Relaxed structures from a DFT study of the 90° Shockley partial in BAs (F-43m)

They can include metastable forms and reference structures, such as a clean host or a free molecule. Learned potentials proposed many of the starting structures, and made any amorphous part.

A clean dipole's atoms and cell (144 As and 144 B atoms), relaxed in r2SCAN:
288
Lattice="16.49 -16.6513 -0.1162 18.6184 16.6513 -0.1766 0 0 6.7669" pbc="T T T"
As 33.474 -0.349 -0.262
As 22.178 -8.655 -0.158
B 26.047 -5.288 -0.189
As 26.044 -3.258 -0.15
As 31.242 2.444 -0.25
B 27.244 3.1 -0.209
As 27.177 5.186 -0.214
B 23.145 5.857 -0.176
B 29.135 5.917 -0.238
As 23.176 7.961 -0.178
B 19.236 8.657 -0.169
B 25.151 8.68 -0.197
As 19.222 10.739 -0.156
B 21.172 11.435 -0.158
As 18.479 -14.206 -0.069
B 14.563 -13.501 -0.078
As 14.472 -11.426 -0.091
As 20.298 -11.426 -0.11
B 16.414 -10.739 -0.104
B 22.204 -10.698 -0.129
As 10.489 -8.634 -0.065
As 25.274 2.359 -0.134
As 15.262 13.507 -0.138
As 21.104 13.516 -0.138
B 17.174 14.211 -0.14
As 6.533 -5.852 -0.009
B 8.508 -5.092 -0.032
As 8.504 -2.958 -0.006
B 4.427 -2.415 0.048
B 25.797 0.319 0.016
B 3.889 3.159 0.047
B 2.224 0.359 0.092
As 7.672 2.573 0.061
As 4.221 -0.326 0.152
B 8.162 0.581 0.501
B 9.869 0.592 1.089
B 28.93 -5.252 1.442
As 28.889 -3.205 1.439
B 30.777 -2.453 1.44
As 19.687 -0.379 1.431
As 30.624 -0.361 1.425
As 13.799 -0.319 1.402
B 21.745 0.31 1.405
B 28.682 0.319 1.401
B 15.807 0.361 1.444
B 34.399 0.359 1.448
As 25.071 -8.636 1.479
B 21.222 -7.972 1.533
As 15.42 -5.884 1.536
As 21.23 -5.92 1.515
As 27.007 -5.947 1.493
B 17.387 -5.205 1.521
B 23.172 -5.249 1.5
As 23.209 -3.2 1.504
As 17.469 -3.129 1.496
As 11.544 -3.036 1.504
B 13.58 -2.392 1.491
B 19.444 -2.449 1.486
As 16.084 2.432 1.484
As 22.037 2.375 1.457
As 28.287 2.391 1.474
As 10.379 2.584 1.477
B 24.112 3.02 1.509
B 18.075 3.122 1.489
B 30.231 3.143 1.458
B 12.316 3.197 1.489
As 24.146 5.137 1.5
As 18.193 5.198 1.508
As 12.399 5.253 1.532
B 14.34 5.921 1.522
B 20.175 5.877 1.508
B 26.139 5.853 1.48
As 14.375 7.982 1.543
As 20.216 7.963 1.52
As 26.142 7.975 1.487
B 16.313 8.672 1.532
B 22.186 8.653 1.519
As 16.299 10.742 1.544
As 22.177 10.75 1.53
B 18.234 11.436 1.539
As 15.567 -14.203 1.615
B 17.49 -13.504 1.615
As 11.523 -11.429 1.626
As 17.399 -11.433 1.59
B 13.478 -10.728 1.603
B 19.326 -10.737 1.578
As 19.29 -8.671 1.55
As 13.443 -8.644 1.584
B 15.405 -7.963 1.563
B 9.49 -7.936 1.636
As 9.498 -5.814 1.64
B 11.491 -5.136 1.555
B 25.152 -2.566 1.567
B 8.585 5.996 1.583
B 10.523 8.67 1.584
As 18.163 13.512 1.552
B 20.092 14.209 1.558
B 5.518 -5.174 1.695
As 5.47 -3.081 1.725
B 7.427 -2.306 1.738
As 4.864 2.467 1.749
B 6.722 3.245 1.738
As 6.675 5.283 1.68
As 1.281 -0.349 1.768
As 25.469 -0.573 1.867
B 5.161 0.388 1.875
As 7.195 -0.224 2.066
As 10.816 -0.214 2.897
As 27.75 -0.537 2.995
B 27.948 -2.564 3.143
As 16.745 -0.35 3.131
As 33.484 -0.348 3.145
B 18.75 0.344 3.131
B 12.872 0.389 3.066
B 31.509 0.36 3.127
As 31.258 2.447 3.139
B 29.111 5.884 3.145
As 22.177 -8.66 3.224
B 18.326 -7.975 3.24
B 24.109 -7.98 3.178
As 24.11 -5.957 3.182
As 12.466 -5.852 3.248
As 18.339 -5.905 3.216
B 26.042 -5.3 3.208
B 14.454 -5.184 3.225
B 20.288 -5.221 3.205
As 20.357 -3.152 3.186
As 14.533 -3.103 3.187
B 22.31 -2.485 3.191
B 16.531 -2.424 3.181
B 10.574 -2.295 3.188
As 22.495 -0.403 3.155
As 25.022 2.32 3.247
As 19.031 2.413 3.17
As 13.194 2.461 3.169
B 27.163 2.996 3.167
B 15.161 3.136 3.178
B 21.068 3.077 3.173
B 9.516 3.342 3.212
As 27.126 5.132 3.165
As 15.276 5.211 3.206
As 21.157 5.167 3.191
B 23.158 5.833 3.206
B 17.235 5.898 3.203
B 11.472 5.966 3.236
As 17.279 7.973 3.219
As 23.182 7.95 3.206
B 13.418 8.681 3.242
B 19.234 8.66 3.214
B 25.152 8.681 3.187
As 19.222 10.741 3.227
B 15.325 11.437 3.242
B 21.171 11.437 3.225
As 15.26 13.504 3.247
As 21.104 13.518 3.245
B 17.173 14.211 3.247
As 18.477 -14.207 3.313
B 14.573 -13.497 3.308
As 14.478 -11.423 3.293
As 20.297 -11.428 3.273
B 16.419 -10.735 3.28
B 22.203 -10.701 3.253
As 10.475 -8.651 3.319
As 16.38 -8.661 3.256
B 12.451 -7.951 3.276
As 26.044 -3.274 3.255
As 9.536 5.343 3.255
As 11.488 8 3.264
As 13.405 10.734 3.254
As 6.532 -5.852 3.375
B 8.508 -5.091 3.352
As 8.504 -2.957 3.378
B 4.427 -2.414 3.431
B 24.457 0.293 3.403
As 7.672 2.574 3.444
B 3.888 3.158 3.429
As 4.22 -0.326 3.533
B 2.221 0.358 3.473
B 8.161 0.582 3.884
B 9.866 0.592 4.472
B 28.926 -5.245 4.842
B 30.771 -2.452 4.823
As 19.607 -0.369 4.842
As 30.544 -0.369 4.784
As 13.808 -0.32 4.782
B 21.564 0.31 4.818
B 28.506 0.325 4.767
B 15.827 0.359 4.825
B 34.421 0.36 4.834
As 28.256 2.399 4.835
B 30.219 3.135 4.826
As 19.285 -8.679 4.934
As 25.069 -8.631 4.865
B 15.404 -7.964 4.946
B 21.213 -7.987 4.915
As 27.011 -5.956 4.88
As 15.419 -5.885 4.919
As 21.215 -5.945 4.896
B 23.153 -5.305 4.872
B 17.385 -5.206 4.905
B 11.491 -5.136 4.939
As 23.173 -3.289 4.872
As 28.886 -3.191 4.85
As 17.464 -3.13 4.878
As 11.545 -3.036 4.887
B 13.582 -2.392 4.874
B 19.432 -2.446 4.873
As 16.09 2.431 4.863
As 21.997 2.366 4.894
As 10.379 2.583 4.86
B 18.081 3.118 4.867
B 12.315 3.199 4.873
As 24.14 5.132 4.918
As 18.195 5.196 4.887
As 12.398 5.254 4.915
B 26.138 5.846 4.871
B 14.339 5.921 4.904
B 20.177 5.874 4.885
As 14.375 7.981 4.925
As 20.216 7.962 4.899
As 26.141 7.971 4.869
B 16.314 8.672 4.916
B 22.186 8.653 4.899
As 16.3 10.742 4.928
As 22.176 10.75 4.91
B 18.235 11.435 4.923
As 18.165 13.509 4.935
B 20.093 14.209 4.942
As 15.572 -14.203 5.001
B 17.492 -13.504 5
As 11.518 -11.434 5.006
As 17.399 -11.435 4.974
B 13.475 -10.732 4.983
B 19.323 -10.741 4.961
As 13.441 -8.646 4.967
B 9.489 -7.937 5.02
As 9.498 -5.814 5.022
B 25.071 -2.581 4.967
B 24.101 3.014 4.952
B 8.584 5.999 4.968
B 10.525 8.665 4.969
B 5.517 -5.174 5.078
As 5.469 -3.081 5.109
B 7.426 -2.306 5.121
As 4.863 2.467 5.133
B 6.722 3.246 5.121
As 6.674 5.285 5.064
As 1.291 -0.348 5.155
As 24.77 -0.58 5.275
B 5.158 0.388 5.258
As 7.194 -0.225 5.449
As 10.818 -0.214 6.278
As 22.481 -0.56 6.403
B 12.875 0.389 6.447
B 22.268 -2.571 6.55
B 27.909 -2.49 6.534
As 27.744 -0.396 6.507
As 16.736 -0.347 6.535
B 18.728 0.35 6.538
B 31.487 0.359 6.487
As 16.376 -8.666 6.64
B 18.32 -7.983 6.623
B 24.109 -7.97 6.568
As 18.33 -5.918 6.599
As 24.111 -5.942 6.571
As 12.471 -5.846 6.632
B 14.457 -5.18 6.608
B 20.274 -5.246 6.585
As 20.328 -3.194 6.566
As 14.535 -3.1 6.572
B 16.532 -2.421 6.568
B 10.574 -2.295 6.571
As 19.015 2.419 6.563
As 13.196 2.461 6.55
B 15.164 3.136 6.56
B 21.035 3.099 6.566
B 9.516 3.341 6.594
As 15.277 5.211 6.589
As 21.146 5.181 6.578
As 9.536 5.341 6.638
B 17.238 5.896 6.585
B 11.472 5.965 6.621
As 11.489 7.998 6.649
As 17.28 7.972 6.602
B 13.421 8.674 6.623
As 13.409 10.721 6.635
B 15.325 11.437 6.623
B 12.459 -7.94 6.66
